Relaxed surfaces of NaNb3Mo2O14 (R32)

Miller indices refer to the conventional cell with roughly a = 7.4 Å, c = 20.2 Å. A slab's termination, or an adsorbate's site, needn't be the most stable one. Unless it was free, the lattice is the bulk crystal's, which may come from another functional.

A (0001) slab (4 Mo, 2 Na, 6 Nb and 28 O atoms), relaxed in r2SCAN:
40
Lattice="7.4801 0 0 -3.7401 6.478 0 0 0 30.2452" pbc="T T F"
O 0 0 7.351
Mo 0 0 9.031
O 1.476 0.797 9.698
O 6.052 0.88 9.698
O 3.692 4.801 9.698
O 3.773 0.535 11.447
O 2.317 2.943 11.447
O 5.13 3 11.447
Nb 1.979 0.887 11.685
Nb 5.723 1.27 11.685
Nb 3.518 4.321 11.685
Na 0 4.319 11.899
O 0.03 1.616 11.962
O -2.356 5.644 11.962
O 2.326 5.696 11.962
O 2.324 1.288 13.702
O 5.202 1.368 13.702
O 3.694 3.821 13.702
O 0 4.319 14.171
Mo 3.74 2.159 14.364
Mo 0 4.319 15.881
O 3.74 2.159 16.074
O -0.046 2.657 16.543
O 1.462 5.11 16.543
O -1.416 5.19 16.543
O 1.384 0.834 18.283
O 6.066 0.782 18.283
Na 3.74 2.159 18.347
O 3.77 4.862 18.283
Nb -0.222 2.157 18.56
Nb 1.983 5.208 18.56
Nb -1.761 5.591 18.56
O -1.423 3.535 18.798
O 1.39 3.478 18.798
O 0.033 5.943 18.798
O -0.048 1.677 20.547
O 2.312 5.598 20.547
O -2.264 5.681 20.547
Mo 0 0 21.214
O 0 0 22.894
